Relaxed structures from a DFT study of these cases:
- tricarbonyl(cycloheptatriene)molybdenum adsorbed on a full inhibitor layer of acetic acid (bound by AcOH + OH* → C2H3O2* + H2O; 5.4 per nm²) on amorphous Al2O3 with 7.2 OH per nm²
- the reaction [C2H3O2]* + Mo(cht)(CO)3 → [C2H3O2]Mo(cht)(CO)2* + CO (Mo(cht)(CO)3 = tricarbonyl(cycloheptatriene)molybdenum) at a full inhibitor layer of acetic acid (bound by AcOH + OH* → C2H3O2* + H2O; 5.4 per nm²) on amorphous Al2O3 with 7.2 OH per nm²
- the reaction Mo(cht)(CO)3 → Mo(cht)(CO)2* + CO (Mo(cht)(CO)3 = tricarbonyl(cycloheptatriene)molybdenum) at a full inhibitor layer of acetic acid (bound by AcOH + OH* → C2H3O2* + H2O; 5.4 per nm²) on amorphous Al2O3 with 7.2 OH per nm²
- tricarbonyl(cycloheptatriene)molybdenum adsorbed on a full inhibitor layer of acetic acid (bound by AcOH + OH* → C2H3O2* + H2O; 5.4 per nm²), less one molecule per cell, on amorphous Al2O3 with 7.2 OH per nm²
- the reaction [C2H3O2]* + Mo(cht)(CO)3 → [C2H3O2]Mo(cht)(CO)2* + CO (Mo(cht)(CO)3 = tricarbonyl(cycloheptatriene)molybdenum) at a full inhibitor layer of acetic acid (bound by AcOH + OH* → C2H3O2* + H2O; 5.4 per nm²), less one molecule per cell, on amorphous Al2O3 with 7.2 OH per nm²
- the reaction Mo(cht)(CO)3 → Mo(cht)(CO)2* + CO (Mo(cht)(CO)3 = tricarbonyl(cycloheptatriene)molybdenum) at a full inhibitor layer of acetic acid (bound by AcOH + OH* → C2H3O2* + H2O; 5.4 per nm²), less one molecule per cell, on amorphous Al2O3 with 7.2 OH per nm²

They can include metastable forms and reference structures, such as a clean host or a free molecule. Learned potentials proposed many of the starting structures, and made any amorphous part.

A slab (Al36C22H34MoO70), relaxed in r2SCAN+rVV10 with the first 52 atoms held:
163
Lattice="10.3634 0 0 -0.0736 10.699 0 0 0 32.5" pbc="T T F"
H 0.559 4.656 6
H 9.607 0.713 6.199
H 5.632 10.403 6.731
O 0.467 5.129 6.829
O 9.748 10.666 6.761
H 9.216 6.821 7.071
O 5.081 10.394 7.52
H 5.85 3.325 7.611
H 1.074 0.032 7.696
O 8.667 6.339 7.703
O 9.895 2.857 7.856
O 7.309 9.059 7.923
O 7.394 1.112 8.008
O 5.21 2.731 8.013
O 2.407 3.369 8.13
Al 9.449 4.684 8.081
Al 1.776 5.05 8.104
O 2.843 6.349 8.106
Al 8.641 10.293 8.097
O 1.708 0.529 8.281
Al 1.059 2.227 8.485
Al 5.694 1.061 8.626
O 7.882 4.029 8.639
O 9.609 8.793 8.656
Al 8.473 2.212 8.85
Al 5.698 9.097 8.78
Al 8.071 7.672 8.858
O 3.776 9.044 9.201
Al 3.864 3.176 9.336
O 0.419 4.942 9.326
O 9.387 0.712 9.424
Al 3.141 7.388 9.432
O 4.031 1.361 9.509
O 6.329 7.542 9.528
Al 2.936 10.63 9.5
O 5.972 10.427 9.972
Al 6.879 4.149 10.114
O 0.801 2.328 10.245
O 5.134 4.168 10.174
Al 10.305 8.272 10.16
O 1.593 7.613 10.329
O 9.011 7.104 10.36
O 7.605 2.534 10.503
O 2.728 4.054 10.619
Al 0.226 0.58 10.739
O 4.096 6.629 10.674
Al 0.954 4.024 10.781
O 1.936 10.629 10.955
O 7.274 5.504 11.122
Al 5.875 6.843 11.183
O 9.971 9.604 11.252
Al 4.009 4.947 11.604
Al 5.902 10.153 11.623
Al 8.89 5.897 11.665
O 10.045 4.528 11.911
Al 8.085 1.902 12.084
Al 2.02 7.334 12.118
O 6.415 8.499 12.111
O 9.751 1.284 12.246
O 6.92 0.647 12.515
O 2.445 5.675 12.567
O 5.278 5.942 12.631
O 4.468 10.642 12.563
Al 2.587 10.492 12.677
O 4.449 3.608 12.839
O 0.376 7.53 12.801
Al 10.083 9.169 12.934
O 2.916 8.634 13.003
O 7.725 3.263 13.147
O 2.354 1.504 13.318
O 8.611 5.949 13.408
O 0.899 10.267 13.573
Al 0.467 1.292 13.732
Al 6.065 3.568 13.676
Al 9.479 4.32 13.79
Al 6.955 8.603 13.84
Al 5.663 0.492 13.915
O 8.732 8.598 13.938
Al 3.579 2.533 14.063
O 0.135 2.923 14.268
Al 2.142 5.409 14.299
Al 5.079 6.188 14.34
Al 9.709 6.977 14.429
O 5.356 2.097 14.472
O 0.439 5.536 14.622
O 5.489 7.895 14.568
Al 3.67 8.377 14.637
O 6.803 10.161 14.726
O 3.409 6.559 14.837
O 6.096 4.874 14.924
O 2.877 3.913 14.951
O 4.163 10.284 15.053
O 9.533 0.909 15.308
O 8.674 4.036 15.501
O 0.38 8.016 15.614
O 8.385 6.715 15.836
Al 8.095 10.644 15.822
O 3.329 1.436 15.879
Al 9.693 2.636 15.921
H 2.786 3.881 15.951
Al 7.487 5.182 16
O 2.458 8.712 15.952
C 3.811 0.323 16.075
H 8.224 7.525 16.356
C 1.302 8.393 16.363
O 7.142 0.998 16.885
O 0.783 3.017 16.904
O 8.278 9.221 16.918
O 5.618 6.591 17.118
H 10.236 5.714 17.329
O 2.399 4.412 17.44
C 1.197 4.103 17.463
H 4.289 9.486 17.486
C 3.986 10.529 17.461
O 8.717 2.404 17.56
C 7.623 1.828 17.737
O 6.905 4.882 17.673
C 1.062 8.555 17.831
H 4.87 0.449 17.854
C 5.908 5.697 17.919
H 0.809 9.601 18.028
H 3.177 0.001 18.076
C 0.194 5.015 18.108
H 0.233 7.936 18.159
C 8.386 9.331 18.233
H 1.964 8.307 18.388
H 9.681 4.477 18.462
H 5.838 2.482 18.628
H 8.366 7.193 18.557
O 8.768 10.351 18.779
H 2.501 2.493 18.948
H 4.315 4.798 18.948
H 0.664 5.577 18.912
C 6.808 2.1 18.952
H 6.884 8.035 18.96
C 7.973 8.109 19.002
H 0.349 1.503 19.077
C 5.149 5.467 19.184
H 6.649 1.159 19.482
H 4.708 6.395 19.541
H 7.292 2.829 19.592
C 2.289 1.896 19.828
C 1.033 1.327 19.902
H 5.776 5.011 19.949
H 8.294 8.189 20.037
H 4.324 2.111 20.395
H 3.751 0.454 20.514
C 3.468 1.503 20.686
H 9.829 0.248 20.86
O 8.713 4.228 20.898
C 0.456 0.652 21.029
C 9.709 3.684 21.138
O 2.508 5.528 21.141
C 1.946 4.546 21.368
Mo 1.015 2.836 21.719
C 3.182 1.749 22.144
C 0.962 0.559 22.334
H 3.945 2.253 22.725
C 2.169 1.136 22.854
H 0.308 0.098 23.064
C 0.435 3.518 23.474
H 2.22 1.188 23.936
O 0.051 3.924 24.484

A slab (Al36C22H34MoO70), relaxed in r2SCAN+rVV10 with the first 52 atoms held:
163
Lattice="10.3634 0 0 -0.0736 10.699 0 0 0 32.5" pbc="T T F"
H 0.559 4.656 6
H 9.607 0.713 6.199
H 5.632 10.403 6.731
O 0.467 5.129 6.829
O 9.748 10.666 6.761
H 9.216 6.821 7.071
O 5.081 10.394 7.52
H 5.85 3.325 7.611
H 1.074 0.032 7.696
O 8.667 6.339 7.703
O 9.895 2.857 7.856
O 7.309 9.059 7.923
O 7.394 1.112 8.008
O 5.21 2.731 8.013
O 2.407 3.369 8.13
Al 9.449 4.684 8.081
Al 1.776 5.05 8.104
O 2.843 6.349 8.106
Al 8.641 10.293 8.097
O 1.708 0.529 8.281
Al 1.059 2.227 8.485
Al 5.694 1.061 8.626
O 7.882 4.029 8.639
O 9.609 8.793 8.656
Al 8.473 2.212 8.85
Al 5.698 9.097 8.78
Al 8.071 7.672 8.858
O 3.776 9.044 9.201
Al 3.864 3.176 9.336
O 0.419 4.942 9.326
O 9.387 0.712 9.424
Al 3.141 7.388 9.432
O 4.031 1.361 9.509
O 6.329 7.542 9.528
Al 2.936 10.63 9.5
O 5.972 10.427 9.972
Al 6.879 4.149 10.114
O 0.801 2.328 10.245
O 5.134 4.168 10.174
Al 10.305 8.272 10.16
O 1.593 7.613 10.329
O 9.011 7.104 10.36
O 7.605 2.534 10.503
O 2.728 4.054 10.619
Al 0.226 0.58 10.739
O 4.096 6.629 10.674
Al 0.954 4.024 10.781
O 1.936 10.629 10.955
O 7.274 5.504 11.122
Al 5.875 6.843 11.183
O 9.971 9.604 11.252
Al 4.009 4.947 11.604
Al 5.897 10.149 11.627
Al 8.89 5.903 11.665
O 10.037 4.525 11.905
Al 8.074 1.896 12.083
Al 2.009 7.335 12.112
O 6.408 8.497 12.124
O 9.739 1.281 12.241
O 6.911 0.642 12.523
O 2.436 5.677 12.543
O 5.283 5.942 12.63
O 4.463 10.629 12.575
Al 2.579 10.479 12.681
O 0.361 7.518 12.783
O 4.428 3.643 12.895
Al 10.079 9.157 12.932
O 2.91 8.618 13.015
O 7.708 3.259 13.14
O 2.348 1.487 13.309
O 8.597 5.945 13.403
O 0.892 10.258 13.564
Al 0.447 1.278 13.729
Al 6.064 3.564 13.707
Al 9.464 4.315 13.775
Al 5.659 0.48 13.929
Al 6.951 8.6 13.857
O 8.728 8.598 13.935
Al 3.563 2.519 14.058
O 0.142 2.926 14.245
Al 2.119 5.391 14.26
Al 5.091 6.174 14.34
Al 9.687 6.969 14.438
O 5.341 2.087 14.478
O 0.425 5.534 14.606
O 5.482 7.883 14.585
Al 3.667 8.352 14.646
O 6.808 10.163 14.748
O 3.41 6.503 14.83
O 2.707 3.835 14.932
O 6.099 4.871 14.957
O 4.154 10.269 15.074
O 9.559 0.928 15.293
O 8.658 4.013 15.474
H 2.065 3.482 15.603
O 0.394 8.009 15.579
O 8.343 6.727 15.812
Al 8.134 10.645 15.819
O 3.296 1.424 15.868
Al 9.728 2.669 15.92
Al 7.513 5.167 16.026
O 2.472 8.641 15.973
C 3.782 0.313 16.082
H 8.235 7.52 16.372
C 1.345 8.201 16.365
O 0.883 3.184 16.793
O 7.225 0.988 16.936
O 8.332 9.205 16.887
H 2.796 5.291 17.214
O 5.472 6.574 17.242
H 4.158 9.479 17.53
C 3.946 10.542 17.476
O 8.812 2.411 17.56
C 0.988 4.221 17.612
O 6.94 4.967 17.706
H 4.898 0.395 17.821
C 7.728 1.827 17.766
C 1.187 7.972 17.831
H 3.06 3.7 17.92
C 2.414 4.577 17.952
O 0.036 4.855 18.033
C 5.948 5.761 18.032
H 0.535 7.119 18.017
H 3.179 0.117 18.113
C 8.606 9.322 18.177
H 2.158 7.812 18.295
H 0.74 8.866 18.277
H 8.596 7.198 18.556
O 9.104 10.328 18.653
H 5.898 2.195 18.779
H 2.453 5.057 18.925
C 6.956 2.086 19.013
H 7.134 8.061 19.021
C 8.225 8.124 19
H 0.447 2.036 19.294
C 5.459 5.608 19.442
H 7.321 2.975 19.516
H 5.078 4.596 19.589
H 7.067 1.217 19.666
H 4.676 6.329 19.664
H 9.509 3.878 19.929
H 8.609 8.228 20.012
H 6.296 5.734 20.132
C 0.137 2.068 20.332
O 3.88 2.533 20.455
H 0.923 0.109 20.585
C 9.733 3.151 20.704
O 1.596 6.421 20.933
C 2.957 2.932 21.03
C 0.292 0.803 21.139
H 9.686 0.305 21.26
C 1.476 5.322 21.278
Mo 1.321 3.491 21.976
C 9.334 3.506 22.036
H 8.697 4.379 22.121
C 0.933 1.103 22.469
H 1.762 0.478 22.777
C 9.775 2.957 23.25
C 0.38 1.914 23.44
C 2.401 4.208 23.46
H 9.435 3.457 24.148
O 3.036 4.679 24.303
H 0.791 1.849 24.441

A slab (Al36C22H34MoO70), relaxed in r2SCAN+rVV10 with the first 52 atoms held:
163
Lattice="10.3634 0 0 -0.0736 10.699 0 0 0 32.5" pbc="T T F"
H 0.559 4.656 6
H 9.607 0.713 6.199
H 5.632 10.403 6.731
O 0.467 5.129 6.829
O 9.748 10.666 6.761
H 9.216 6.821 7.071
O 5.081 10.394 7.52
H 5.85 3.325 7.611
H 1.074 0.032 7.696
O 8.667 6.339 7.703
O 9.895 2.857 7.856
O 7.309 9.059 7.923
O 7.394 1.112 8.008
O 5.21 2.731 8.013
O 2.407 3.369 8.13
Al 9.449 4.684 8.081
Al 1.776 5.05 8.104
O 2.843 6.349 8.106
Al 8.641 10.293 8.097
O 1.708 0.529 8.281
Al 1.059 2.227 8.485
Al 5.694 1.061 8.626
O 7.882 4.029 8.639
O 9.609 8.793 8.656
Al 8.473 2.212 8.85
Al 5.698 9.097 8.78
Al 8.071 7.672 8.858
O 3.776 9.044 9.201
Al 3.864 3.176 9.336
O 0.419 4.942 9.326
O 9.387 0.712 9.424
Al 3.141 7.388 9.432
O 4.031 1.361 9.509
O 6.329 7.542 9.528
Al 2.936 10.63 9.5
O 5.972 10.427 9.972
Al 6.879 4.149 10.114
O 0.801 2.328 10.245
O 5.134 4.168 10.174
Al 10.305 8.272 10.16
O 1.593 7.613 10.329
O 9.011 7.104 10.36
O 7.605 2.534 10.503
O 2.728 4.054 10.619
Al 0.226 0.58 10.739
O 4.096 6.629 10.674
Al 0.954 4.024 10.781
O 1.936 10.629 10.955
O 7.274 5.504 11.122
Al 5.875 6.843 11.183
O 9.971 9.604 11.252
Al 4.009 4.947 11.604
Al 5.903 10.153 11.624
Al 8.89 5.898 11.665
O 10.045 4.528 11.911
Al 8.085 1.902 12.084
Al 2.02 7.333 12.118
O 6.415 8.498 12.111
O 9.751 1.284 12.245
O 6.92 0.648 12.515
O 2.445 5.675 12.566
O 5.278 5.942 12.631
O 4.468 10.642 12.563
Al 2.587 10.492 12.677
O 4.449 3.608 12.84
O 0.375 7.53 12.8
Al 10.084 9.169 12.934
O 2.916 8.634 13.004
O 7.725 3.263 13.147
O 2.354 1.504 13.318
O 8.61 5.949 13.408
O 0.899 10.267 13.572
Al 0.467 1.292 13.731
Al 6.065 3.568 13.676
Al 9.478 4.32 13.79
Al 6.955 8.602 13.84
Al 5.663 0.492 13.915
O 8.733 8.598 13.939
Al 3.579 2.533 14.064
O 0.136 2.923 14.268
Al 2.141 5.409 14.299
Al 5.079 6.188 14.34
Al 9.708 6.976 14.43
O 5.357 2.097 14.472
O 0.439 5.536 14.622
O 5.489 7.895 14.568
Al 3.67 8.377 14.638
O 6.803 10.16 14.725
O 3.408 6.559 14.837
O 6.096 4.874 14.925
O 2.877 3.913 14.951
O 4.164 10.284 15.053
O 9.534 0.909 15.305
O 8.674 4.035 15.501
O 0.383 8.015 15.611
O 8.386 6.714 15.837
Al 8.098 10.641 15.819
O 3.33 1.436 15.88
Al 9.693 2.636 15.92
H 2.785 3.882 15.951
Al 7.487 5.182 16.001
O 2.459 8.711 15.954
C 3.812 0.323 16.076
H 8.224 7.525 16.357
C 1.305 8.384 16.363
O 7.145 0.992 16.885
O 0.784 3.017 16.903
O 8.282 9.219 16.915
O 5.618 6.59 17.122
H 10.226 5.71 17.334
O 2.395 4.418 17.439
C 1.194 4.105 17.463
H 4.293 9.487 17.486
C 3.985 10.528 17.461
O 8.717 2.403 17.558
C 7.625 1.824 17.735
O 6.904 4.879 17.673
C 1.07 8.524 17.835
H 4.863 0.452 17.859
C 5.907 5.695 17.921
C 0.188 5.011 18.111
H 0.848 9.572 18.054
H 3.1 10.693 18.074
H 0.227 7.92 18.152
C 8.394 9.332 18.23
H 1.967 8.24 18.383
H 9.679 4.468 18.466
H 5.836 2.47 18.625
H 8.364 7.197 18.569
O 8.791 10.349 18.771
C 6.808 2.095 18.95
H 4.286 4.828 18.934
H 0.658 5.574 18.915
H 6.878 8.044 18.943
H 2.512 2.513 18.952
C 7.967 8.117 19.002
H 0.375 1.495 19.076
C 5.144 5.461 19.183
H 6.655 1.155 19.483
H 7.289 2.829 19.587
H 4.737 6.396 19.562
C 2.308 1.911 19.83
C 1.06 1.324 19.9
H 5.757 4.968 19.936
H 8.273 8.203 20.041
H 4.336 2.163 20.403
H 3.798 0.493 20.507
C 3.493 1.535 20.687
H 9.87 0.218 20.851
O 8.714 4.2 20.901
C 0.492 0.634 21.023
C 9.71 3.658 21.143
O 2.486 5.53 21.157
C 1.936 4.541 21.381
Mo 1.021 2.822 21.725
C 3.2 1.765 22.147
C 0.999 0.54 22.327
H 3.954 2.278 22.731
C 2.197 1.13 22.852
H 0.351 0.065 23.054
C 0.429 3.491 23.481
H 2.246 1.176 23.934
O 0.043 3.894 24.491

A slab (Al36C12H26O67), relaxed in r2SCAN+rVV10 with the first 52 atoms held:
141
Lattice="10.3634 0 0 -0.0736 10.699 0 0 0 27.5" pbc="T T F"
H 0.559 4.656 6
H 9.607 0.713 6.199
H 5.632 10.403 6.731
O 0.467 5.129 6.829
O 9.748 10.666 6.761
H 9.216 6.821 7.071
O 5.081 10.394 7.52
H 5.85 3.325 7.611
H 1.074 0.032 7.696
O 8.667 6.339 7.703
O 9.895 2.857 7.856
O 7.309 9.059 7.923
O 7.394 1.112 8.008
O 5.21 2.731 8.013
O 2.407 3.369 8.13
Al 9.449 4.684 8.081
Al 1.776 5.05 8.104
O 2.843 6.349 8.106
Al 8.641 10.293 8.097
O 1.708 0.529 8.281
Al 1.059 2.227 8.485
Al 5.694 1.061 8.626
O 7.882 4.029 8.639
O 9.609 8.793 8.656
Al 8.473 2.212 8.85
Al 5.698 9.097 8.78
Al 8.071 7.672 8.858
O 3.776 9.044 9.201
Al 3.864 3.176 9.336
O 0.419 4.942 9.326
O 9.387 0.712 9.424
Al 3.141 7.388 9.432
O 4.031 1.361 9.509
O 6.329 7.542 9.528
Al 2.936 10.63 9.5
O 5.972 10.427 9.972
Al 6.879 4.149 10.114
O 0.801 2.328 10.245
O 5.134 4.168 10.174
Al 10.305 8.272 10.16
O 1.593 7.613 10.329
O 9.011 7.104 10.36
O 7.605 2.534 10.503
O 2.728 4.054 10.619
Al 0.226 0.58 10.739
O 4.096 6.629 10.674
Al 0.954 4.024 10.781
O 1.936 10.629 10.955
O 7.274 5.504 11.122
Al 5.875 6.843 11.183
O 9.971 9.604 11.252
Al 4.009 4.947 11.604
Al 5.893 10.156 11.625
Al 8.892 5.903 11.667
O 10.045 4.53 11.911
Al 8.08 1.902 12.086
Al 2.01 7.333 12.12
O 6.4 8.499 12.111
O 9.745 1.292 12.234
O 6.914 0.645 12.52
O 2.448 5.676 12.563
O 5.282 5.939 12.631
O 4.464 10.632 12.581
Al 2.578 10.491 12.681
O 0.348 7.512 12.764
O 4.447 3.614 12.855
Al 10.079 9.158 12.934
O 2.898 8.628 13.035
O 7.723 3.262 13.154
O 2.355 1.505 13.314
O 8.596 5.936 13.412
O 0.891 10.274 13.55
Al 0.459 1.293 13.715
Al 6.065 3.573 13.687
Al 9.48 4.315 13.785
Al 6.94 8.606 13.835
Al 5.664 0.494 13.923
O 8.714 8.586 13.927
Al 3.574 2.531 14.078
O 0.143 2.926 14.254
Al 2.139 5.393 14.288
Al 5.075 6.184 14.336
Al 9.691 6.964 14.423
O 5.364 2.099 14.482
O 0.441 5.54 14.616
O 5.484 7.89 14.577
Al 3.669 8.38 14.667
O 6.792 10.156 14.739
O 3.406 6.546 14.845
O 6.103 4.883 14.942
O 2.869 3.913 14.963
O 4.148 10.277 15.09
O 9.507 0.914 15.255
O 0.446 8.082 15.439
O 8.695 4.031 15.51
Al 8.119 10.611 15.809
O 3.326 1.461 15.851
Al 9.705 2.616 15.903
O 8.43 6.698 15.864
H 2.757 3.858 15.965
Al 7.509 5.178 16.006
O 2.485 8.638 16.043
C 3.769 0.338 16.08
H 8.237 7.528 16.348
C 1.368 8.08 16.28
O 0.829 2.865 16.862
O 8.365 9.171 16.861
O 7.201 0.885 16.986
O 5.68 6.642 17.169
O 8.718 2.41 17.534
O 2.487 4.152 17.524
C 3.842 10.565 17.49
H 0.273 6.855 17.642
C 1.194 7.432 17.615
H 4.26 9.566 17.554
C 1.355 3.676 17.705
O 6.936 4.896 17.694
C 7.678 1.77 17.779
H 2.052 6.785 17.805
H 4.576 0.582 17.983
C 5.959 5.733 17.952
H 2.873 10.611 17.987
C 8.741 9.302 18.126
H 1.172 8.207 18.386
H 8.522 7.194 18.546
O 9.336 10.278 18.539
H 9.975 4.472 18.644
H 5.934 2.415 18.777
C 0.563 4.023 18.937
C 6.921 2.028 19.039
H 4.322 4.881 18.951
C 8.317 8.16 19.01
H 7.233 8.218 19.14
C 5.189 5.496 19.213
H 0.31 3.105 19.471
H 6.788 1.089 19.576
H 1.123 4.699 19.578
H 4.815 6.441 19.603
H 7.44 2.756 19.655
H 5.786 4.974 19.958
H 8.807 8.229 19.977

A slab (Al36C22H34MoO70), relaxed in r2SCAN+rVV10 with the first 52 atoms held:
163
Lattice="10.3634 0 0 -0.0736 10.699 0 0 0 32.5" pbc="T T F"
H 0.559 4.656 6
H 9.607 0.713 6.199
H 5.632 10.403 6.731
O 0.467 5.129 6.829
O 9.748 10.666 6.761
H 9.216 6.821 7.071
O 5.081 10.394 7.52
H 5.85 3.325 7.611
H 1.074 0.032 7.696
O 8.667 6.339 7.703
O 9.895 2.857 7.856
O 7.309 9.059 7.923
O 7.394 1.112 8.008
O 5.21 2.731 8.013
O 2.407 3.369 8.13
Al 9.449 4.684 8.081
Al 1.776 5.05 8.104
O 2.843 6.349 8.106
Al 8.641 10.293 8.097
O 1.708 0.529 8.281
Al 1.059 2.227 8.485
Al 5.694 1.061 8.626
O 7.882 4.029 8.639
O 9.609 8.793 8.656
Al 8.473 2.212 8.85
Al 5.698 9.097 8.78
Al 8.071 7.672 8.858
O 3.776 9.044 9.201
Al 3.864 3.176 9.336
O 0.419 4.942 9.326
O 9.387 0.712 9.424
Al 3.141 7.388 9.432
O 4.031 1.361 9.509
O 6.329 7.542 9.528
Al 2.936 10.63 9.5
O 5.972 10.427 9.972
Al 6.879 4.149 10.114
O 0.801 2.328 10.245
O 5.134 4.168 10.174
Al 10.305 8.272 10.16
O 1.593 7.613 10.329
O 9.011 7.104 10.36
O 7.605 2.534 10.503
O 2.728 4.054 10.619
Al 0.226 0.58 10.739
O 4.096 6.629 10.674
Al 0.954 4.024 10.781
O 1.936 10.629 10.955
O 7.274 5.504 11.122
Al 5.875 6.843 11.183
O 9.971 9.604 11.252
Al 4.009 4.947 11.604
Al 5.89 10.151 11.629
Al 8.89 5.903 11.668
O 10.039 4.527 11.906
Al 8.069 1.899 12.09
Al 2.003 7.334 12.117
O 6.383 8.495 12.141
O 9.734 1.285 12.234
O 6.904 0.643 12.528
O 2.44 5.679 12.549
O 5.291 5.936 12.614
O 4.459 10.624 12.585
Al 2.575 10.483 12.686
O 0.343 7.512 12.762
O 4.424 3.656 12.919
Al 10.074 9.158 12.93
O 2.9 8.612 13.043
O 7.698 3.255 13.159
O 2.35 1.49 13.309
O 8.588 5.93 13.409
O 0.891 10.262 13.548
Al 0.442 1.278 13.721
Al 6.057 3.558 13.727
Al 9.487 4.315 13.781
Al 5.654 0.482 13.935
Al 6.94 8.604 13.869
O 8.714 8.591 13.918
Al 3.547 2.522 14.089
O 0.158 2.928 14.236
Al 2.121 5.381 14.268
Al 5.075 6.165 14.299
Al 9.677 6.971 14.42
O 5.335 2.085 14.494
O 0.425 5.544 14.596
O 5.494 7.855 14.639
Al 3.651 8.36 14.681
O 3.415 6.503 14.826
O 6.793 10.163 14.763
O 2.713 3.85 14.95
O 6.098 4.894 14.975
O 4.125 10.246 15.09
O 9.541 0.924 15.245
O 8.706 4.007 15.499
O 0.433 8.052 15.477
H 2.076 3.543 15.663
O 8.357 6.729 15.819
Al 8.142 10.637 15.826
O 3.287 1.418 15.862
Al 9.775 2.632 15.92
Al 7.545 5.157 16.007
C 3.754 0.304 16.095
O 2.49 8.557 16.073
C 1.366 7.998 16.31
H 8.257 7.533 16.374
O 0.967 3.035 16.736
O 8.314 9.164 16.852
O 7.286 0.975 16.986
H 5.433 7.053 17.05
H 4.398 5.62 17.25
H 1.827 6.351 17.528
C 3.868 10.537 17.497
O 8.86 2.433 17.564
C 1.222 7.265 17.597
H 4.337 9.562 17.561
O 7.043 5.028 17.685
C 7.789 1.831 17.8
C 5.033 6.339 17.777
H 0.193 6.976 17.79
C 1.604 3.148 17.895
H 4.57 0.576 17.999
O 2.499 3.967 18.023
H 2.909 10.524 18.016
C 8.859 9.345 18.058
O 9.555 10.316 18.29
C 6.154 5.606 18.445
H 1.627 7.855 18.42
H 4.428 6.864 18.514
H 0.956 1.226 18.615
H 8.45 7.311 18.654
H 6.04 2.477 18.781
C 1.187 2.22 18.994
C 7.03 2.102 19.052
C 8.488 8.316 19.075
H 0.261 2.592 19.436
H 7.481 8.546 19.439
H 6.884 1.164 19.593
H 7.534 2.838 19.67
O 6.263 5.528 19.67
H 1.955 2.189 19.764
H 2.501 5.533 19.898
H 9.165 8.342 19.924
C 9.635 5.238 20.216
H 4.015 3.834 20.328
O 5.06 9.352 20.304
C 5.156 8.244 20.667
C 2.958 5.546 20.88
O 9.278 4.544 21.028
C 3.843 4.529 21.146
Mo 5.287 6.451 21.409
H 1.805 7.248 21.428
C 2.425 6.496 21.92
C 7 7.118 21.985
H 5.288 3.431 22.284
C 4.69 4.335 22.287
O 8.059 7.512 22.278
H 1.776 5.971 22.633
C 3.564 7.2 22.637
H 3.414 8.257 22.827
C 4.932 5.229 23.351
C 4.448 6.553 23.522
H 5.688 4.908 24.06
H 4.923 7.132 24.305
